Relaxed structures from a DFT study of SiCl2N(CH3)2 adsorbed on Ni-terminated δ-Ni2Si(100) (axes b < a < c)

They can include metastable forms and reference structures, such as a clean host or a free molecule. Learned potentials proposed many of the starting structures, and made any amorphous part.

A slab (C2Cl2H6NNi48Si25), relaxed in rev-vdW-DF2 with the first 32 atoms held:
84
Lattice="10.2355 0 0 -0.551 10.2207 0 0 0 25" pbc="T T F"
Ni 0.311 1.679 6
Ni 7.85 4.234 6
Ni 5.154 6.789 6
Ni 2.457 9.344 6
Ni 4.737 0.949 6.646
Ni 2.041 3.504 6.646
Ni 9.58 6.059 6.646
Ni 6.883 8.614 6.646
Si 9.008 0.055 6.872
Si 6.311 2.61 6.872
Si 3.615 5.165 6.872
Si 0.918 7.72 6.872
Si 2.542 1.332 7.232
Si -0.155 3.887 7.232
Si 7.384 6.443 7.232
Si 4.687 8.998 7.232
Ni 8.507 2.226 7.459
Ni 5.81 4.782 7.459
Ni 3.114 7.337 7.459
Ni 0.417 9.892 7.459
Ni 6.777 0.401 8.104
Ni 4.081 2.956 8.104
Ni 1.384 5.511 8.104
Ni 8.923 8.067 8.104
Ni 0.762 2.154 8.508
Ni 8.3 4.709 8.508
Ni 5.604 7.264 8.508
Ni 2.907 9.819 8.508
Ni 9.268 0.329 9.154
Ni 6.571 2.884 9.154
Ni 3.874 5.439 9.154
Ni 1.178 7.994 9.154
Si 4.998 1.223 9.347
Si 2.294 3.782 9.335
Si 9.838 6.333 9.342
Si 7.146 8.88 9.334
Si 8.738 2.466 9.775
Si 6.036 5.023 9.777
Si 3.341 7.576 9.784
Si 0.644 10.129 9.785
Ni 2.784 1.581 9.91
Ni 0.08 4.137 9.929
Ni 7.62 6.689 9.931
Ni 4.92 9.253 9.922
Ni 1.802 5.963 10.538
Ni 9.348 8.51 10.537
Ni 7.201 0.818 10.568
Ni 4.471 3.411 10.586
Ni 0.36 1.722 11.031
Ni 7.899 4.284 11.037
Ni 5.196 6.832 11.038
Ni 2.482 9.37 11.046
Ni 4.698 0.912 11.609
Ni 2.034 3.486 11.576
Ni 9.568 6.047 11.572
Ni 6.871 8.605 11.57
Si 6.307 2.596 11.959
Si 2.477 1.326 12.2
Ni 8.516 2.198 12.198
Ni 5.785 4.778 12.218
Si 3.543 5.094 12.225
Ni 3.096 7.306 12.237
Si 4.695 8.945 12.216
Ni 0.382 9.865 12.236
Si -0.159 3.882 12.263
Si 7.378 6.434 12.263
Si 0.861 7.658 12.278
Si 8.389 10.194 12.266
Ni 1.349 5.484 12.898
Ni 8.897 8.024 12.902
Ni 6.739 0.407 12.966
Ni 4.107 2.849 13.001
Si 4.807 1.076 14.2
N 6.436 0.779 14.93
H 7.039 2.822 14.892
Cl 2.975 9.949 15.152
Cl 4.175 2.978 15.297
H 8.28 1.668 15.447
H 5.564 8.936 15.351
C 7.208 1.914 15.482
H 7.18 9.565 15.766
C 6.103 9.796 15.761
H 6.906 2.103 16.526
H 5.765 9.976 16.796

A slab (C2Cl2H6NNi48Si25), relaxed in rev-vdW-DF2 with the first 32 atoms held:
84
Lattice="10.2355 0 0 -0.551 10.2207 0 0 0 25" pbc="T T F"
Ni 0.311 1.679 6
Ni 7.85 4.234 6
Ni 5.154 6.789 6
Ni 2.457 9.344 6
Ni 4.737 0.949 6.646
Ni 2.041 3.504 6.646
Ni 9.58 6.059 6.646
Ni 6.883 8.614 6.646
Si 9.008 0.055 6.872
Si 6.311 2.61 6.872
Si 3.615 5.165 6.872
Si 0.918 7.72 6.872
Si 2.542 1.332 7.232
Si -0.155 3.887 7.232
Si 7.384 6.443 7.232
Si 4.687 8.998 7.232
Ni 8.507 2.226 7.459
Ni 5.81 4.782 7.459
Ni 3.114 7.337 7.459
Ni 0.417 9.892 7.459
Ni 6.777 0.401 8.104
Ni 4.081 2.956 8.104
Ni 1.384 5.511 8.104
Ni 8.923 8.067 8.104
Ni 0.762 2.154 8.508
Ni 8.3 4.709 8.508
Ni 5.604 7.264 8.508
Ni 2.907 9.819 8.508
Ni 9.268 0.329 9.154
Ni 6.571 2.884 9.154
Ni 3.874 5.439 9.154
Ni 1.178 7.994 9.154
Si 4.994 1.205 9.293
Si 2.287 3.787 9.31
Si 9.831 6.34 9.359
Si 7.147 8.874 9.369
Si 6.054 5.04 9.731
Si 8.749 2.47 9.774
Si 3.353 7.574 9.8
Si 0.651 10.135 9.785
Ni 2.788 1.6 9.893
Ni 0.074 4.145 9.931
Ni 4.92 9.227 9.946
Ni 7.616 6.694 9.972
Ni 7.23 0.787 10.541
Ni 1.786 5.982 10.53
Ni 9.348 8.512 10.54
Ni 4.5 3.473 10.595
Ni 0.388 1.732 11.035
Ni 7.84 4.287 11.036
Ni 2.493 9.4 11.049
Ni 5.206 6.69 11.114
Ni 4.701 0.943 11.517
Ni 2.044 3.51 11.535
Ni 9.554 6.033 11.595
Ni 6.813 8.587 11.62
Si 6.28 2.566 11.85
Si 2.512 1.327 12.208
Ni 8.53 2.214 12.165
Si 3.593 5.123 12.177
Ni 3.093 7.341 12.217
Ni 0.38 9.873 12.229
Si 8.373 10.183 12.22
Si -0.141 3.886 12.268
Si 7.349 6.399 12.32
Si 0.846 7.658 12.289
Si 4.671 9.036 12.299
Ni 5.829 4.661 12.557
Ni 6.743 0.496 12.949
Ni 1.385 5.486 12.878
Ni 8.875 8.024 12.894
Ni 4.016 2.895 12.967
Si 5.763 3.587 14.539
Cl 6.961 1.757 14.93
N 4.112 2.966 14.983
H 3.444 4.988 15.14
H 4.444 0.874 15.182
H 2.178 3.748 15.367
H 2.81 1.441 15.618
C 3.23 4.001 15.574
C 3.885 1.679 15.671
Cl 6.407 4.742 16.175
H 4.186 1.744 16.73
H 3.39 4.054 16.665

A slab (C2Cl2H6NNi48Si25), relaxed in rev-vdW-DF2 with the first 32 atoms held:
84
Lattice="10.2355 0 0 -0.551 10.2207 0 0 0 25" pbc="T T F"
Ni 0.311 1.679 6
Ni 7.85 4.234 6
Ni 5.154 6.789 6
Ni 2.457 9.344 6
Ni 4.737 0.949 6.646
Ni 2.041 3.504 6.646
Ni 9.58 6.059 6.646
Ni 6.883 8.614 6.646
Si 9.008 0.055 6.872
Si 6.311 2.61 6.872
Si 3.615 5.165 6.872
Si 0.918 7.72 6.872
Si 2.542 1.332 7.232
Si -0.155 3.887 7.232
Si 7.384 6.443 7.232
Si 4.687 8.998 7.232
Ni 8.507 2.226 7.459
Ni 5.81 4.782 7.459
Ni 3.114 7.337 7.459
Ni 0.417 9.892 7.459
Ni 6.777 0.401 8.104
Ni 4.081 2.956 8.104
Ni 1.384 5.511 8.104
Ni 8.923 8.067 8.104
Ni 0.762 2.154 8.508
Ni 8.3 4.709 8.508
Ni 5.604 7.264 8.508
Ni 2.907 9.819 8.508
Ni 9.268 0.329 9.154
Ni 6.571 2.884 9.154
Ni 3.874 5.439 9.154
Ni 1.178 7.994 9.154
Si 9.844 6.326 9.322
Si 7.135 8.892 9.321
Si 4.988 1.228 9.358
Si 2.306 3.769 9.358
Si 8.733 2.477 9.786
Si 6.04 5.024 9.79
Si 3.351 7.576 9.786
Si 0.651 10.139 9.76
Ni 0.084 4.13 9.932
Ni 7.631 6.703 9.909
Ni 4.916 9.249 9.931
Ni 2.772 1.575 9.956
Ni 7.17 0.866 10.525
Ni 4.503 3.402 10.544
Ni 1.826 5.929 10.526
Ni 9.367 8.535 10.6
Ni 0.332 1.667 11.045
Ni 7.892 4.301 11.046
Ni 5.218 6.834 11.046
Ni 2.445 9.364 11.044
Ni 6.882 8.593 11.548
Ni 4.694 0.905 11.591
Ni 1.999 3.459 11.592
Ni 9.557 6.058 11.55
Si 8.944 0.016 12.114
Si 0.882 7.654 12.116
Ni 8.456 2.225 12.207
Ni 5.789 4.76 12.232
Si 7.384 6.444 12.242
Ni 3.115 7.286 12.207
Si 2.505 1.294 12.305
Si 6.216 2.535 12.287
Si -0.179 3.875 12.264
Si 3.545 5.066 12.287
Si 4.676 8.973 12.263
Ni 0.382 9.854 12.401
Ni 6.756 0.358 12.868
Ni 4.032 2.905 12.907
Ni 1.342 5.489 12.87
Ni 8.9 8.046 13
Si 0.075 9.516 14.572
N 9.065 8.238 15
H 7.42 9.584 15.149
H 0.217 6.63 15.176
H 8.754 6.217 15.533
H 7.049 7.878 15.518
Cl 0.009 1.024 15.587
C 9.529 6.99 15.649
C 7.8 8.675 15.634
Cl 1.824 8.931 15.569
H 9.722 7.16 16.722
H 7.955 8.882 16.706

A slab (C2Cl2H6NNi48Si25), relaxed in rev-vdW-DF2 with the first 32 atoms held:
84
Lattice="10.2355 0 0 -0.551 10.2207 0 0 0 25" pbc="T T F"
Ni 0.311 1.679 6
Ni 7.85 4.234 6
Ni 5.154 6.789 6
Ni 2.457 9.344 6
Ni 4.737 0.949 6.646
Ni 2.041 3.504 6.646
Ni 9.58 6.059 6.646
Ni 6.883 8.614 6.646
Si 9.008 0.055 6.872
Si 6.311 2.61 6.872
Si 3.615 5.165 6.872
Si 0.918 7.72 6.872
Si 2.542 1.332 7.232
Si -0.155 3.887 7.232
Si 7.384 6.443 7.232
Si 4.687 8.998 7.232
Ni 8.507 2.226 7.459
Ni 5.81 4.782 7.459
Ni 3.114 7.337 7.459
Ni 0.417 9.892 7.459
Ni 6.777 0.401 8.104
Ni 4.081 2.956 8.104
Ni 1.384 5.511 8.104
Ni 8.923 8.067 8.104
Ni 0.762 2.154 8.508
Ni 8.3 4.709 8.508
Ni 5.604 7.264 8.508
Ni 2.907 9.819 8.508
Ni 9.268 0.329 9.154
Ni 6.571 2.884 9.154
Ni 3.874 5.439 9.154
Ni 1.178 7.994 9.154
Si 5.002 1.215 9.342
Si 2.298 3.776 9.294
Si 9.831 6.337 9.342
Si 7.142 8.887 9.341
Si 8.734 2.465 9.786
Si 6.042 5.02 9.778
Si 3.339 7.581 9.778
Si 0.643 10.131 9.786
Ni 2.776 1.587 9.906
Ni 0.087 4.135 9.906
Ni 7.617 6.692 9.93
Ni 4.924 9.244 9.93
Ni 7.203 0.843 10.538
Ni 9.341 8.515 10.538
Ni 4.526 3.366 10.582
Ni 1.769 5.978 10.582
Ni 7.897 4.278 11.037
Ni 5.2 6.838 11.044
Ni 2.498 9.394 11.037
Ni 0.336 1.704 11.061
Ni 2.028 3.491 11.521
Ni 4.705 0.94 11.584
Ni 9.573 6.026 11.584
Ni 6.873 8.603 11.571
Si 3.618 5.169 11.936
Si 2.519 1.3 12.199
Ni 8.468 2.204 12.239
Si 6.231 2.526 12.223
Si -0.186 3.864 12.198
Ni 5.818 4.75 12.22
Ni 3.081 7.343 12.22
Si 0.839 7.635 12.224
Ni 0.397 9.852 12.239
Si 7.379 6.436 12.263
Si 4.682 8.992 12.264
Si 8.4 10.215 12.274
Ni 6.748 0.363 12.897
Ni 8.886 8.035 12.897
Ni 3.936 2.997 12.995
Ni 1.432 5.369 12.995
Si 2.11 3.577 14.253
H 0.847 0.398 15.049
H 9.239 2.144 15.046
N 1.087 2.499 15.1
H 2.534 0.956 15.22
H 9.703 3.859 15.215
Cl 4.123 3.284 15.258
Cl 1.71 5.571 15.26
C 1.497 1.165 15.515
C 9.968 2.835 15.512
H 1.425 1.064 16.614
H 9.868 2.761 16.611

A slab (C2Cl2H6NNi48Si25), relaxed in rev-vdW-DF2 with the first 32 atoms held:
84
Lattice="10.2355 0 0 -0.551 10.2207 0 0 0 25" pbc="T T F"
Ni 0.311 1.679 6
Ni 7.85 4.234 6
Ni 5.154 6.789 6
Ni 2.457 9.344 6
Ni 4.737 0.949 6.646
Ni 2.041 3.504 6.646
Ni 9.58 6.059 6.646
Ni 6.883 8.614 6.646
Si 9.008 0.055 6.872
Si 6.311 2.61 6.872
Si 3.615 5.165 6.872
Si 0.918 7.72 6.872
Si 2.542 1.332 7.232
Si -0.155 3.887 7.232
Si 7.384 6.443 7.232
Si 4.687 8.998 7.232
Ni 8.507 2.226 7.459
Ni 5.81 4.782 7.459
Ni 3.114 7.337 7.459
Ni 0.417 9.892 7.459
Ni 6.777 0.401 8.104
Ni 4.081 2.956 8.104
Ni 1.384 5.511 8.104
Ni 8.923 8.067 8.104
Ni 0.762 2.154 8.508
Ni 8.3 4.709 8.508
Ni 5.604 7.264 8.508
Ni 2.907 9.819 8.508
Ni 9.268 0.329 9.154
Ni 6.571 2.884 9.154
Ni 3.874 5.439 9.154
Ni 1.178 7.994 9.154
Si 2.296 3.768 9.296
Si 9.833 6.336 9.324
Si 5.003 1.217 9.363
Si 7.141 8.893 9.365
Si 3.367 7.603 9.702
Si 8.741 2.47 9.791
Si 6.035 5.022 9.786
Si 0.655 10.118 9.808
Ni 2.773 1.561 9.925
Ni 0.092 4.151 9.925
Ni 7.61 6.689 9.929
Ni 4.924 9.251 9.954
Ni 7.195 0.842 10.537
Ni 9.318 8.52 10.533
Ni 4.508 3.347 10.564
Ni 1.846 6.058 10.576
Ni 7.901 4.28 11.037
Ni 0.343 1.711 11.055
Ni 5.091 6.839 11.054
Ni 2.508 9.207 11.125
Ni 2.003 3.476 11.502
Ni 9.584 6.038 11.543
Ni 4.665 0.918 11.602
Ni 6.852 8.562 11.598
Si 3.543 5.126 11.979
Ni 8.459 2.191 12.213
Ni 5.792 4.767 12.174
Si 0.908 7.639 12.232
Ni 0.394 9.855 12.214
Si 2.511 1.327 12.262
Si 6.212 2.528 12.273
Si -0.185 3.858 12.27
Si 7.39 6.412 12.259
Si 4.652 8.963 12.274
Si 8.385 10.191 12.298
Ni 3.169 7.265 12.768
Ni 6.726 0.354 12.884
Ni 1.348 5.446 12.896
Ni 8.921 8.007 12.889
Ni 4.015 2.997 12.967
H 5.349 6.113 14.701
Si 2.364 5.565 14.804
N 3.444 7.05 14.816
Cl 3.722 3.838 15.136
H 5.379 7.857 15.069
H 1.77 8.322 15.185
H 3.357 9.137 15.165
C 4.845 6.913 15.261
C 2.824 8.226 15.48
H 4.89 6.684 16.34
H 2.881 8.126 16.576
Cl 1.409 5.577 16.674
